Relaxed structures from a DFT study of interstitial H near the interface of orthorhombic Hf0.5Zr0.5O2(100) on amorphous SiO2

They can include metastable forms and reference structures, such as a clean host or a free molecule. Learned potentials proposed many of the starting structures, and made any amorphous part.

A periodic cell (HHf25O174Si37Zr25, charge -1), relaxed in r2SCAN:
262
Lattice="11.3069 0 0 0.0483 11.343 0 0 0 25.8547" pbc="T T T"
O 9.731 7.971 0.015
O 11.203 10.23 0.034
O 2.923 5.972 0.092
O 6.712 1.093 0.207
O 4.952 7.635 0.208
O 7.287 8.792 0.201
O 9.302 1.883 0.308
O 0.396 6.766 0.327
O 2.453 10.888 0.363
O 4.867 4.056 0.46
Zr 2.408 1.788 0.961
Zr 9.136 4.127 0.964
Hf 1.188 4.998 1.036
Hf 3.584 9.29 1.056
Zr 11.303 8.586 1.22
Zr 4.635 5.821 1.319
Zr 6.846 10.642 1.252
Hf 10.448 0.585 1.438
Hf 8.238 7.409 1.393
Hf 5.862 2.739 1.489
O 4.264 1.467 1.702
O 8.855 10.653 1.691
O 10.949 3.708 1.859
O 6.61 6.26 1.859
O 1.895 8.443 1.868
O 5.264 10.028 2.343
O 0.908 1.072 2.457
O 2.043 3.323 2.479
O 7.639 3.319 2.491
O 2.985 5.545 2.524
O 8.893 5.604 2.596
O 9.895 7.926 2.577
O 6.683 0.72 2.737
O 4.178 7.816 2.667
O 11.063 10.219 2.706
O 5.2 4.412 2.962
O 0.648 6.176 2.951
O 7.471 8.739 2.95
O 3.018 10.752 3.048
O 9.753 1.61 3.105
H 5.5 2.375 3.422
Zr 4.692 0.591 3.601
Zr 0.23 2.832 3.631
Zr 2.405 7.325 3.613
Zr 7.052 5.166 3.651
Zr 9.275 9.719 3.717
Hf 5.635 8.617 3.949
Hf 7.892 1.819 4.038
Hf 3.401 4.072 3.993
Hf 10.279 6.317 4.036
Hf 1.292 10.887 3.981
O 3.424 1.974 4.485
O 10.32 4.249 4.532
O 5.87 6.596 4.527
O 1.244 8.789 4.496
O 8.173 11.109 4.622
O 0.498 1.279 5.044
O 5.074 10.359 5.026
O 7.264 3.588 5.091
O 2.779 5.806 5.077
O 9.562 8.105 5.071
O 1.648 3.576 5.246
O 8.467 5.845 5.245
O 3.93 8.098 5.263
O 10.726 10.379 5.295
O 6.208 1.274 5.381
O 4.672 4.246 5.711
O 0.195 6.533 5.727
O 6.962 8.827 5.684
O 9.166 2.041 5.763
O 2.446 11.073 5.762
Zr 2.305 1.808 6.286
Zr 9.098 4.09 6.304
Zr 4.584 6.355 6.27
Zr 0.079 8.644 6.276
Zr 6.871 10.87 6.311
Hf 10.359 0.636 6.602
Hf 8.117 7.44 6.598
Hf 3.659 9.693 6.607
Hf 5.853 2.892 6.671
Hf 1.359 5.14 6.657
O 6.426 6.24 7.131
O 1.933 8.563 7.137
O 4.137 1.744 7.204
O 10.946 3.999 7.186
O 8.685 10.86 7.226
O 0.805 1.145 7.614
O 7.616 3.446 7.746
O 3.137 5.673 7.685
O 9.888 7.968 7.657
O 5.399 10.245 7.684
O 11.041 10.223 7.844
O 8.776 5.704 7.864
O 4.286 7.989 7.871
O 6.526 1.171 8.019
O 1.991 3.404 7.957
O 7.51 8.586 8.341
O 9.757 1.777 8.444
O 5.229 3.973 8.433
O 0.75 6.278 8.358
O 3.064 10.827 8.398
Zr 6.939 5.239 8.927
Zr 2.505 7.448 8.877
Zr 9.226 9.755 8.905
Zr 4.74 0.654 8.979
Zr 0.169 2.9 8.96
Hf 1.215 10.848 9.149
Hf 10.209 6.442 9.189
Hf 5.696 8.728 9.301
Hf 7.927 1.949 9.368
Hf 3.417 4.058 9.357
O 5.693 6.632 9.703
O 1.211 8.786 9.662
O 10.304 4.379 9.842
O 3.527 1.991 10.01
O 8.297 11.301 10.013
O 0.631 1.231 10.128
O 2.727 5.842 10.269
O 9.608 8.173 10.255
O 5.15 10.48 10.289
O 7.293 3.725 10.439
O 8.406 6.004 10.421
O 10.717 10.402 10.381
O 3.888 8.227 10.561
O 6.185 1.476 10.669
O 1.595 3.566 10.655
O 11.315 6.572 11.035
O 7.024 8.974 10.961
O 4.657 4.317 11.071
O 2.259 10.857 11.141
O 9.16 2.235 11.175
Zr 2.173 1.575 11.533
Zr 9.04 4.307 11.512
Zr 4.456 6.425 11.463
Zr 0.147 8.692 11.46
Hf 9.985 0.435 11.681
Zr 6.749 10.985 11.709
Hf 1.23 5.288 11.868
Hf 8.243 7.587 11.85
Hf 5.902 3.067 12.13
O 6.391 6.405 12.176
O 1.841 8.255 12.313
Hf 3.367 9.536 12.309
O 10.861 4.022 12.542
O 0.261 1.505 12.631
O 8.472 11.136 12.635
O 3.004 5.83 12.856
O 9.895 8.217 12.903
O 3.472 1.013 12.989
O 8.782 5.84 13.019
O 10.989 10.364 12.962
O 5.173 10.41 13.12
O 6.088 1.295 13.178
O 4.619 7.773 13.202
O 1.882 3.298 13.301
O 7.444 3.838 13.258
Si 0.267 2.893 13.434
O 4.526 3.445 13.603
Si 6.112 7.275 13.586
O 7.296 8.324 13.552
Si 4.792 0.525 13.808
O 0.791 5.884 13.797
Si 10.344 9.316 14.031
Si 7.81 5.185 14.164
O 2.713 9.894 14.182
Si 2.271 6.149 14.341
Si 3.154 3.532 14.407
O 6.491 6.061 14.641
O 0.31 8.751 14.839
O 11.005 2.697 14.887
O 9.213 9.639 15.145
O 2.879 4.91 15.201
O 2.539 7.469 15.211
Si 1.885 8.957 15.184
O 4.747 0.681 15.438
O 2.847 2.371 15.502
O 8.694 4.997 15.503
O 0.354 0.301 15.979
Si 11.048 1.772 16.21
Si 4.09 1.845 16.388
O 5.053 3.163 16.544
O 9.522 7.374 16.452
O 9.503 1.566 16.642
Si 9.225 8.966 16.633
Si 9.414 5.787 16.731
O 1.804 9.574 16.705
O 10.81 5.029 17.059
Si 0.561 10.508 17.152
O 0.539 2.639 17.318
O 7.494 3.09 17.338
O 7.799 9.17 17.431
O 10.466 9.693 17.406
Si 6.03 3.6 17.756
O 3.664 1.418 17.899
Si 8.691 2.185 17.893
Si 11.09 3.824 18.124
O 6.088 5.182 18.134
O 8.635 5.589 18.118
O 0.827 0.008 18.503
O 8.052 0.979 18.744
O 9.738 3.118 18.719
Si 7.081 8.93 18.896
Si 7.329 5.822 19.001
O 5.547 2.78 19.061
O 5.466 9.082 19.173
O 0.687 4.336 19.331
O 7.312 7.394 19.297
Si 4.247 1.868 19.365
O 1.292 6.909 19.683
O 7.797 9.961 19.915
Si 8.447 0.067 20.015
Si 0.324 10.963 19.975
O 4.725 0.553 20.147
O 0.569 9.385 20.06
O 10.072 11.254 20.074
O 3.283 2.667 20.412
O 7.455 5.049 20.405
Si 1.171 5.445 20.371
O 3.092 8.732 20.418
Si 1.553 8.243 20.574
Si 4.7 8.803 20.603
O 2.634 5.107 20.933
O 0.982 0.453 21.142
O 5.073 4.353 21.235
O 8.002 0.837 21.337
O 5.226 7.446 21.316
Si 3.557 3.909 21.46
O 0.174 5.535 21.647
Si 4.688 0.17 21.728
Si 6.587 4.601 21.692
O 5.073 9.944 21.696
O 1.053 7.952 22.089
O 7.237 3.241 22.242
O 3.252 0.423 22.358
Si 7.24 1.652 22.472
Si 1.683 0.663 22.572
O 5.739 1.063 22.567
O 6.53 5.767 22.814
Si 0.456 6.621 22.829
Si 5.488 7.013 22.863
O 3.351 3.674 23.052
O 1.373 2.143 23.153
O 4.104 6.666 23.595
O 10.418 6.755 23.699
O 6.186 8.21 23.715
O 1.225 10.914 23.666
O 8.067 1.417 23.838
O 1.64 6.2 23.819
Si 2.481 2.849 24.159
Si 2.854 6.934 24.628
O 3.27 1.697 24.946
O 2.688 8.461 25.123
Si 5.89 8.65 25.227
Si 7.902 1.933 25.342
Si 10.231 6.421 25.297
Si 1.141 11.068 25.26
O 1.872 3.569 25.531
O 10.703 4.789 25.557
O 5.234 10.086 25.591
O 7.455 3.443 25.688
O 0.588 1.193 25.781
O 8.662 5.903 25.832

A periodic cell (HHf25O174Si37Zr25, net moment 1 μB), relaxed in r2SCAN:
262
Lattice="11.3069 0 0 0.0483 11.343 0 0 0 25.8547" pbc="T T T"
O 9.69 7.993 0.013
O 11.195 10.268 0.035
O 6.737 1.059 0.133
O 2.875 6.003 0.173
O 4.938 7.647 0.225
O 7.262 8.815 0.235
O 9.312 1.877 0.282
O 0.341 6.777 0.33
O 4.902 4.121 0.419
O 2.451 10.925 0.376
Zr 9.11 4.122 0.949
Zr 2.423 1.835 0.962
Hf 1.089 4.969 0.951
Hf 3.565 9.316 1.075
Zr 11.298 8.61 1.199
Hf 5.929 2.755 1.328
Zr 4.642 5.853 1.308
Zr 6.846 10.674 1.263
Hf 10.467 0.603 1.437
Hf 8.233 7.406 1.405
O 4.279 1.575 1.743
O 8.827 10.703 1.719
O 10.91 3.691 1.83
O 6.598 6.208 1.865
O 1.869 8.455 1.889
O 7.661 3.33 2.43
O 2.022 3.416 2.444
O 5.31 10.088 2.393
O 0.931 1.099 2.462
O 8.902 5.614 2.586
O 9.916 7.929 2.568
O 6.582 0.927 2.7
O 3.204 5.591 2.682
O 4.168 7.914 2.659
O 11.055 10.239 2.696
O 0.705 6.128 2.944
O 5.265 4.101 3.007
O 7.481 8.696 2.959
O 3.023 10.757 3.034
O 9.773 1.62 3.104
Zr 4.652 0.566 3.617
H 5.416 2.652 3.598
Zr 0.246 2.851 3.626
Zr 2.425 7.343 3.627
Zr 7.081 5.148 3.666
Zr 9.281 9.709 3.726
Hf 7.942 1.817 4.027
Hf 10.313 6.31 4.023
Hf 5.645 8.613 3.963
Hf 1.28 10.896 3.987
Hf 3.368 4.095 4.05
O 3.41 1.97 4.46
O 10.318 4.244 4.515
O 5.828 6.547 4.476
O 1.244 8.8 4.503
O 8.113 11.106 4.549
O 0.496 1.289 5.04
O 5.062 10.358 5.032
O 7.285 3.572 5.066
O 2.739 5.828 5.143
O 9.569 8.102 5.064
O 1.649 3.575 5.247
O 8.473 5.842 5.228
O 6.193 1.288 5.35
O 3.942 8.093 5.263
O 10.715 10.389 5.283
O 4.665 4.247 5.718
O 0.177 6.527 5.731
O 6.958 8.817 5.678
O 2.448 11.075 5.748
O 9.164 2.027 5.763
Zr 2.299 1.804 6.301
Zr 9.106 4.09 6.311
Zr 4.576 6.356 6.292
Zr 0.077 8.645 6.282
Zr 6.859 10.883 6.305
Hf 10.363 0.639 6.618
Hf 8.125 7.438 6.601
Hf 3.652 9.69 6.619
Hf 5.855 2.887 6.678
Hf 1.358 5.149 6.684
O 6.431 6.233 7.111
O 1.932 8.556 7.136
O 4.138 1.739 7.188
O 10.945 3.987 7.178
O 8.683 10.843 7.188
O 0.816 1.14 7.617
O 7.622 3.444 7.732
O 3.15 5.665 7.713
O 9.892 7.966 7.655
O 5.404 10.244 7.675
O 11.04 10.226 7.841
O 8.779 5.703 7.855
O 4.285 7.989 7.869
O 6.528 1.171 7.996
O 1.99 3.403 7.953
O 7.512 8.575 8.332
O 9.76 1.765 8.436
O 5.235 3.96 8.431
O 0.752 6.277 8.362
O 3.064 10.824 8.391
Zr 6.942 5.234 8.929
Zr 2.51 7.45 8.896
Zr 9.22 9.754 8.905
Zr 4.745 0.653 8.982
Zr 0.172 2.897 8.971
Hf 10.208 6.441 9.196
Hf 1.217 10.843 9.16
Hf 5.701 8.722 9.303
Hf 7.93 1.944 9.368
Hf 3.42 4.058 9.365
O 5.693 6.624 9.692
O 1.207 8.784 9.659
O 10.304 4.375 9.834
O 3.524 1.984 9.999
O 8.28 11.293 9.984
O 0.626 1.228 10.132
O 9.606 8.174 10.25
O 2.724 5.843 10.277
O 5.152 10.478 10.278
O 7.299 3.721 10.431
O 8.408 5.999 10.417
O 10.712 10.401 10.381
O 1.598 3.564 10.647
O 3.893 8.224 10.555
O 6.185 1.474 10.653
O 11.309 6.567 11.036
O 7.025 8.968 10.951
O 4.659 4.314 11.067
O 2.257 10.853 11.14
O 9.165 2.226 11.164
Zr 2.18 1.571 11.536
Zr 9.043 4.302 11.515
Zr 4.455 6.424 11.468
Zr 0.145 8.689 11.466
Hf 10.004 0.435 11.689
Zr 6.75 10.981 11.703
Hf 1.233 5.289 11.873
Hf 8.244 7.584 11.853
Hf 5.907 3.066 12.133
O 6.39 6.405 12.171
O 1.843 8.245 12.303
Hf 3.366 9.532 12.322
O 10.867 4.014 12.536
O 0.272 1.502 12.637
O 8.477 11.129 12.614
O 3.011 5.827 12.859
O 9.896 8.213 12.902
O 3.482 1.004 12.981
O 8.784 5.836 13.016
O 10.99 10.357 12.967
O 5.179 10.405 13.116
O 6.096 1.289 13.165
O 4.621 7.774 13.199
O 1.898 3.296 13.286
O 7.452 3.837 13.252
Si 0.284 2.895 13.435
O 7.297 8.323 13.544
O 4.536 3.439 13.601
Si 6.113 7.273 13.586
Si 4.802 0.521 13.806
O 0.798 5.876 13.798
Si 10.345 9.306 14.039
Si 7.815 5.182 14.167
O 2.71 9.886 14.185
Si 2.277 6.141 14.348
Si 3.163 3.525 14.407
O 6.493 6.058 14.635
O 0.314 8.736 14.835
O 11.051 2.709 14.896
O 2.885 4.9 15.202
O 2.547 7.462 15.211
Si 1.885 8.947 15.192
O 9.212 9.623 15.151
O 4.76 0.681 15.433
O 2.853 2.357 15.492
O 8.696 4.994 15.505
O 0.366 0.295 15.987
Si 11.069 1.77 16.211
Si 4.094 1.838 16.387
O 9.53 7.362 16.458
O 9.511 1.579 16.598
O 5.043 3.164 16.552
Si 9.225 8.952 16.642
Si 9.416 5.775 16.741
O 1.803 9.56 16.71
O 10.808 5.008 17.067
Si 0.563 10.498 17.159
O 0.545 2.624 17.339
O 7.49 3.079 17.316
O 7.799 9.147 17.441
O 10.466 9.687 17.409
Si 6.033 3.589 17.759
O 3.67 1.399 17.894
Si 8.688 2.167 17.854
Si 11.078 3.805 18.135
O 8.636 5.58 18.128
O 6.095 5.164 18.159
O 0.881 11.326 18.516
O 8.062 0.929 18.668
O 9.722 3.09 18.71
Si 7.08 8.914 18.907
Si 7.336 5.811 19.021
O 5.563 2.751 19.059
O 5.464 9.06 19.184
O 7.313 7.382 19.321
Si 4.256 1.849 19.358
O 0.653 4.322 19.357
O 1.266 6.9 19.697
O 7.793 9.957 19.918
Si 8.442 0.065 19.975
Si 0.314 10.95 19.983
O 0.539 9.371 20.095
O 10.067 11.261 20.081
O 4.725 0.537 20.15
O 3.292 2.658 20.4
O 7.471 5.051 20.434
Si 1.154 5.434 20.383
O 3.077 8.733 20.402
Si 1.545 8.234 20.579
Si 4.684 8.789 20.605
O 2.625 5.098 20.929
O 0.987 0.441 21.145
O 5.074 4.367 21.205
O 7.974 0.897 21.252
O 5.178 7.432 21.346
Si 3.564 3.908 21.435
Si 4.694 0.155 21.729
Si 6.576 4.612 21.704
O 0.179 5.522 21.677
O 5.061 9.926 21.703
O 1.089 7.935 22.11
O 7.203 3.251 22.282
O 3.265 0.422 22.373
Si 7.239 1.655 22.436
Si 1.694 0.654 22.566
O 5.755 1.034 22.573
O 6.494 5.766 22.84
Si 0.458 6.62 22.844
Si 5.454 7.012 22.891
O 3.375 3.672 23.034
O 1.395 2.134 23.155
O 4.081 6.669 23.657
O 10.404 6.782 23.692
O 6.16 8.215 23.738
O 1.234 10.919 23.675
O 8.118 1.391 23.775
O 1.611 6.199 23.878
Si 2.508 2.851 24.137
Si 2.825 6.943 24.677
O 3.311 1.734 24.967
O 2.657 8.473 25.17
Si 5.875 8.668 25.245
Si 7.943 1.894 25.274
Si 10.192 6.448 25.28
Si 1.145 11.1 25.263
O 1.872 3.584 25.493
O 10.683 4.796 25.523
O 7.445 3.397 25.63
O 5.211 10.098 25.626
O 0.598 1.226 25.786
O 8.641 5.903 25.823

A periodic cell (HHf25O174Si37Zr25, charge -1), relaxed in r2SCAN:
262
Lattice="11.3069 0 0 0.0483 11.343 0 0 0 25.8547" pbc="T T T"
O 9.695 7.966 0.004
O 11.197 10.232 0.045
O 2.892 5.988 0.145
O 6.712 1.063 0.165
O 4.976 7.612 0.187
O 7.282 8.832 0.221
O 9.3 1.886 0.285
O 0.371 6.775 0.294
O 4.865 4.093 0.395
O 2.457 10.881 0.398
Zr 2.403 1.822 0.994
Zr 9.117 4.113 0.972
Hf 1.098 4.97 0.99
Hf 3.576 9.225 0.98
Zr 11.282 8.576 1.217
Zr 4.637 5.807 1.314
Zr 6.804 10.677 1.27
Hf 10.438 0.607 1.441
Hf 5.891 2.768 1.38
Hf 8.22 7.38 1.386
O 8.764 10.758 1.728
O 4.233 1.589 1.81
O 10.924 3.677 1.841
O 6.592 6.183 1.847
O 1.876 8.464 1.847
O 5.245 10.084 2.35
O 7.672 3.313 2.435
O 0.909 1.072 2.457
O 2.02 3.379 2.478
O 3.154 5.554 2.647
O 8.889 5.598 2.582
O 4.163 7.869 2.599
O 9.87 7.918 2.559
O 10.975 10.221 2.67
O 6.474 1.011 2.753
O 0.678 6.138 2.898
O 7.445 8.707 2.908
O 5.265 4.045 2.992
O 9.769 1.616 3.112
O 2.985 10.769 3.2
Zr 2.42 7.324 3.609
Zr 4.602 0.51 3.671
Zr 0.274 2.841 3.668
Zr 7.051 5.113 3.661
Zr 9.222 9.693 3.737
Hf 5.637 8.573 3.916
Hf 7.939 1.818 4.03
Hf 10.307 6.312 4.032
Hf 1.165 10.852 3.971
Hf 3.4 4.074 4.071
O 5.814 6.547 4.444
O 1.118 8.71 4.413
O 3.495 1.982 4.505
O 10.341 4.249 4.513
O 8.051 11.117 4.52
O 0.496 1.268 5.035
O 9.559 8.086 5.048
O 5.122 10.276 4.977
O 7.293 3.564 5.059
O 2.735 5.821 5.111
O 8.46 5.839 5.211
O 3.902 8.111 5.211
O 1.698 3.518 5.283
O 10.624 10.387 5.26
O 6.136 1.324 5.376
O 6.987 8.822 5.642
O 4.724 4.314 5.694
O 0.161 6.506 5.734
O 9.164 2.027 5.754
O 2.057 10.824 5.828
H 3.961 0.35 6.255
Zr 2.435 1.523 6.335
Zr 9.108 4.102 6.3
Zr 4.569 6.394 6.278
Zr 0.1 8.656 6.264
Zr 6.84 10.9 6.294
Hf 10.382 0.66 6.613
Hf 8.135 7.456 6.585
Hf 3.646 9.758 6.575
Hf 5.856 2.953 6.71
Hf 1.36 5.098 6.667
O 6.437 6.287 7.092
O 1.936 8.527 7.118
O 10.909 3.992 7.18
O 8.661 10.874 7.176
O 4.063 2.172 7.486
O 0.813 1.192 7.64
O 9.902 8.003 7.636
O 7.64 3.473 7.732
O 3.16 5.676 7.662
O 5.423 10.267 7.709
O 8.797 5.735 7.842
O 4.28 8.042 7.839
O 11.035 10.258 7.825
O 6.491 1.221 7.992
O 1.885 3.52 8.067
O 0.752 6.3 8.342
O 7.517 8.592 8.326
O 3.037 10.969 8.337
O 9.747 1.765 8.427
O 5.314 4.126 8.451
Zr 6.972 5.303 8.92
Zr 2.504 7.442 8.857
Zr 9.211 9.777 8.881
Zr 4.744 0.683 8.988
Zr 0.155 2.922 8.994
Hf 10.228 6.473 9.176
Hf 1.195 10.883 9.153
Hf 3.465 3.997 9.296
Hf 5.693 8.757 9.293
Hf 7.933 1.971 9.357
O 1.226 8.818 9.636
O 5.716 6.686 9.686
O 10.311 4.418 9.847
O 8.265 11.313 9.973
O 3.553 1.991 10.093
O 0.599 1.241 10.161
O 2.747 5.812 10.228
O 9.617 8.199 10.236
O 5.109 10.504 10.308
O 7.312 3.753 10.426
O 8.427 6.035 10.42
O 10.703 10.419 10.365
O 3.881 8.233 10.531
O 6.195 1.499 10.648
O 1.588 3.545 10.71
O 7.029 9.006 10.944
O 0.038 6.599 11.013
O 9.177 2.251 11.142
O 4.675 4.328 11.059
O 2.245 10.866 11.126
Zr 4.457 6.425 11.427
Zr 0.166 8.711 11.439
Zr 9.041 4.331 11.509
Zr 2.163 1.588 11.563
Hf 10.011 0.461 11.673
Zr 6.754 11.007 11.698
Hf 1.245 5.288 11.841
Hf 8.249 7.614 11.835
Hf 5.903 3.087 12.114
O 6.396 6.418 12.152
O 1.854 8.276 12.297
Hf 3.384 9.554 12.283
O 10.852 4.039 12.551
O 8.481 11.166 12.61
O 0.245 1.521 12.665
O 3.014 5.834 12.832
O 9.907 8.229 12.884
O 3.459 0.993 13.009
O 8.782 5.864 13.014
O 10.997 10.376 12.952
O 5.19 10.414 13.119
O 6.079 1.307 13.158
O 7.446 3.856 13.248
O 4.619 7.785 13.167
O 1.881 3.298 13.32
Si 0.262 2.92 13.449
O 7.294 8.34 13.533
O 4.525 3.44 13.595
Si 6.11 7.289 13.558
Si 4.797 0.526 13.804
O 0.805 5.887 13.779
Si 10.359 9.321 14.017
Si 7.808 5.204 14.153
O 2.731 9.899 14.166
Si 2.285 6.154 14.319
Si 3.16 3.536 14.409
O 6.488 6.08 14.623
O 0.325 8.758 14.825
O 11.017 2.723 14.911
O 9.228 9.63 15.139
O 2.896 4.923 15.189
O 2.555 7.472 15.19
Si 1.903 8.961 15.163
O 4.765 0.687 15.436
O 2.859 2.38 15.513
O 8.687 5.006 15.496
O 0.375 0.303 15.983
Si 11.066 1.771 16.212
Si 4.104 1.845 16.386
O 9.55 7.365 16.451
O 9.519 1.56 16.638
O 5.065 3.162 16.554
Si 9.248 8.956 16.626
Si 9.424 5.778 16.723
O 1.824 9.569 16.69
O 10.814 5.008 17.054
Si 0.584 10.5 17.146
O 0.553 2.622 17.336
O 7.508 3.081 17.341
O 7.821 9.147 17.432
O 10.486 9.689 17.4
Si 6.044 3.588 17.765
O 3.68 1.407 17.897
Si 8.705 2.172 17.887
Si 11.096 3.812 18.126
O 8.647 5.583 18.113
O 6.101 5.168 18.15
O 0.907 11.32 18.511
O 8.069 0.956 18.724
O 9.745 3.105 18.724
Si 7.104 8.91 18.896
Si 7.348 5.809 19.006
O 5.567 2.757 19.068
O 5.488 9.057 19.177
O 0.695 4.327 19.331
O 7.332 7.378 19.314
Si 4.264 1.847 19.363
O 1.323 6.891 19.691
O 7.82 9.944 19.912
Si 8.468 0.051 19.997
Si 0.344 10.937 19.978
O 4.729 0.525 20.143
O 0.571 9.357 20.078
O 10.095 11.246 20.068
O 3.304 2.643 20.418
O 7.479 5.033 20.409
Si 1.185 5.427 20.375
O 3.108 8.732 20.418
Si 1.576 8.227 20.58
Si 4.718 8.783 20.604
O 2.64 5.077 20.952
O 1.002 0.414 21.159
O 5.089 4.342 21.232
O 8.017 0.831 21.311
O 5.216 7.42 21.329
Si 3.577 3.885 21.464
O 0.18 5.522 21.644
Si 4.705 0.145 21.724
Si 6.604 4.587 21.689
O 5.104 9.922 21.696
O 1.095 7.925 22.103
O 7.25 3.226 22.244
O 3.277 0.386 22.376
Si 7.255 1.635 22.45
Si 1.707 0.628 22.586
O 5.756 1.047 22.555
O 6.546 5.748 22.817
Si 0.468 6.601 22.829
Si 5.494 6.985 22.872
O 3.386 3.643 23.059
O 1.409 2.111 23.165
O 4.119 6.615 23.619
O 10.42 6.753 23.683
O 6.199 8.188 23.714
O 1.25 10.895 23.696
O 8.091 1.388 23.811
O 1.641 6.155 23.828
Si 2.512 2.825 24.168
Si 2.855 6.889 24.632
O 3.303 1.698 24.99
O 2.703 8.432 25.088
Si 5.909 8.65 25.22
Si 7.912 1.906 25.308
Si 10.209 6.426 25.277
Si 1.147 11.071 25.289
O 1.875 3.565 25.517
O 10.698 4.787 25.542
O 5.219 10.073 25.574
O 7.427 3.408 25.654
O 0.591 1.197 25.79
O 8.649 5.883 25.808
